Relaxed structures from a DFT study of these cases:
- Pd in place of one Ti atom 1.0 Å below the Si-terminated C54-TiSi2(111) surface; axes a < b < c
- Pd in place of one Ti atom 1.8 Å below the Si-terminated C54-TiSi2(111) surface; axes a < b < c
- Pd in place of one Ti atom 4.7 Å below the Si-terminated C54-TiSi2(111) surface; axes a < b < c

They can include metastable forms, forms that only their symmetry keeps from distorting, and reference structures, such as a clean host or a free molecule. Many lattices were held, and may come from another functional. Learned potentials proposed many of the starting structures, and made any amorphous part.

A slab (1 Pd, 36 Si and 17 Ti atoms), relaxed in rev-vdW-DF2 with the first 15 atoms held:
54
Lattice="7.6399 0 0 -3.5942 8.9087 0 0 0 24.4" pbc="T T F"
Si 1.923 2.756 5.5
Si -1.822 5.725 5.5
Si 2.073 8.695 5.5
Si 4.988 2.775 6.434
Si 1.243 5.744 6.434
Si -2.502 8.714 6.434
Ti 3.425 0.784 6.756
Ti -0.319 3.754 6.756
Ti 3.576 6.724 6.756
Ti 6.49 0.804 7.689
Ti 2.746 3.773 7.689
Ti -0.999 6.743 7.689
Si 1.183 1.783 8.011
Si 5.079 4.752 8.011
Si 1.334 7.722 8.011
Si 4.261 1.832 8.929
Si 0.52 4.801 8.921
Si 4.408 7.772 8.929
Si -1.101 2.864 9.207
Si 2.791 5.831 9.206
Si -0.948 8.804 9.216
Si 1.952 2.86 10.129
Si -1.798 5.83 10.14
Si 2.097 8.795 10.135
Ti 0.393 0.871 10.513
Ti 4.281 3.843 10.5
Ti 0.535 6.8 10.512
Ti 3.446 0.893 11.44
Ti -0.307 3.892 11.409
Ti 3.583 6.832 11.419
Si 5.806 1.822 11.721
Si 2.036 4.815 11.715
Si -1.735 7.8 11.714
Si 1.264 1.989 12.619
Si 5.109 4.919 12.692
Si 1.408 7.828 12.719
Si 7.225 0.004 12.892
Si 3.518 2.921 12.994
Si -0.232 5.898 13.019
Si -1.146 3.111 13.657
Si 2.837 5.936 13.754
Si -0.826 8.804 13.759
Ti 5.03 0.997 14.31
Ti 1.266 3.956 14.333
Ti -2.448 6.875 14.41
Pd 0.558 0.991 14.949
Ti 4.402 3.963 15.134
Ti 0.676 6.969 15.154
Si 2.801 2.09 15.512
Si 3.016 8.083 15.462
Si -0.881 5.056 15.571
Si -0.988 2.694 15.969
Si 2.895 5.797 16.124
Si -0.858 8.765 16.169

A slab (1 Pd, 36 Si and 17 Ti atoms), relaxed in rev-vdW-DF2 with the first 15 atoms held:
54
Lattice="7.6399 0 0 -3.5942 8.9087 0 0 0 24.4" pbc="T T F"
Si 1.923 2.756 5.5
Si -1.822 5.725 5.5
Si 2.073 8.695 5.5
Si 4.988 2.775 6.434
Si 1.243 5.744 6.434
Si -2.502 8.714 6.434
Ti 3.425 0.784 6.756
Ti -0.319 3.754 6.756
Ti 3.576 6.724 6.756
Ti 6.49 0.804 7.689
Ti 2.746 3.773 7.689
Ti -0.999 6.743 7.689
Si 1.183 1.783 8.011
Si 5.079 4.752 8.011
Si 1.334 7.722 8.011
Si 4.252 1.829 8.927
Si 0.514 4.799 8.926
Si 4.413 7.767 8.929
Si -1.098 2.867 9.202
Si 2.788 5.827 9.216
Si -0.951 8.795 9.209
Si 1.942 2.857 10.136
Si -1.804 5.825 10.145
Si 2.105 8.785 10.152
Ti 0.406 0.858 10.512
Ti 4.279 3.833 10.516
Ti 0.533 6.801 10.504
Ti 3.428 0.916 11.405
Ti -0.313 3.863 11.439
Ti 3.58 6.863 11.421
Si 5.796 1.873 11.625
Si 2.042 4.811 11.738
Si -1.688 7.771 11.743
Si 1.264 1.904 12.731
Si 5.159 4.855 12.727
Si 1.398 7.791 12.697
Si 3.477 3.017 12.961
Si -0.235 5.901 13.007
Si 3.763 8.841 12.99
Si 2.831 5.978 13.743
Si -1.055 2.977 13.787
Si -0.9 8.906 13.789
Pd 5.057 0.978 14.002
Ti -2.466 6.89 14.346
Ti 1.314 3.951 14.376
Ti 0.541 1.029 15.148
Ti 0.683 7.013 15.147
Ti 4.457 3.981 15.153
Si 2.913 2.032 15.544
Si -0.91 5.15 15.522
Si 2.952 8.115 15.559
Si 2.808 5.704 16.076
Si -0.898 2.883 16.189
Si -1.093 8.582 16.167

A slab (1 Pd, 36 Si and 17 Ti atoms), relaxed in rev-vdW-DF2 with the first 15 atoms held:
54
Lattice="7.6399 0 0 -3.5942 8.9087 0 0 0 24.4" pbc="T T F"
Si 1.923 2.756 5.5
Si -1.822 5.725 5.5
Si 2.073 8.695 5.5
Si 4.988 2.775 6.434
Si 1.243 5.744 6.434
Si -2.502 8.714 6.434
Ti 3.425 0.784 6.756
Ti -0.319 3.754 6.756
Ti 3.576 6.724 6.756
Ti 6.49 0.804 7.689
Ti 2.746 3.773 7.689
Ti -0.999 6.743 7.689
Si 1.183 1.783 8.011
Si 5.079 4.752 8.011
Si 1.334 7.722 8.011
Si 4.289 1.892 8.846
Si 0.515 4.809 8.914
Si 4.429 7.756 8.937
Si -0.981 8.831 9.147
Si -1.091 2.853 9.222
Si 2.801 5.823 9.216
Si 1.898 2.931 10.097
Si -1.79 5.845 10.13
Si 2.164 8.745 10.108
Ti 0.365 0.882 10.486
Ti 4.286 3.846 10.509
Ti 0.562 6.793 10.527
Pd 3.441 0.902 11.323
Ti -0.293 3.894 11.408
Ti 3.628 6.839 11.412
Si 5.819 1.817 11.747
Si 2.074 4.79 11.749
Si -1.65 7.743 11.78
Si 1.182 1.945 12.696
Si 5.192 4.877 12.71
Si 1.498 7.76 12.766
Si 3.533 2.988 12.936
Si -0.205 5.932 12.983
Si 3.701 8.882 12.957
Si -1.023 3.008 13.733
Si 2.915 5.909 13.762
Si -0.789 8.893 13.848
Ti -2.38 6.937 14.314
Ti 5.134 0.968 14.376
Ti 1.365 3.909 14.357
Ti 0.555 0.992 15.109
Ti 4.45 3.971 15.115
Ti 0.689 6.969 15.152
Si 2.896 2.006 15.399
Si -0.884 5.086 15.516
Si 3.032 8.008 15.502
Si -1.002 2.742 16.08
Si 2.834 5.669 16.118
Si -0.998 8.584 16.228
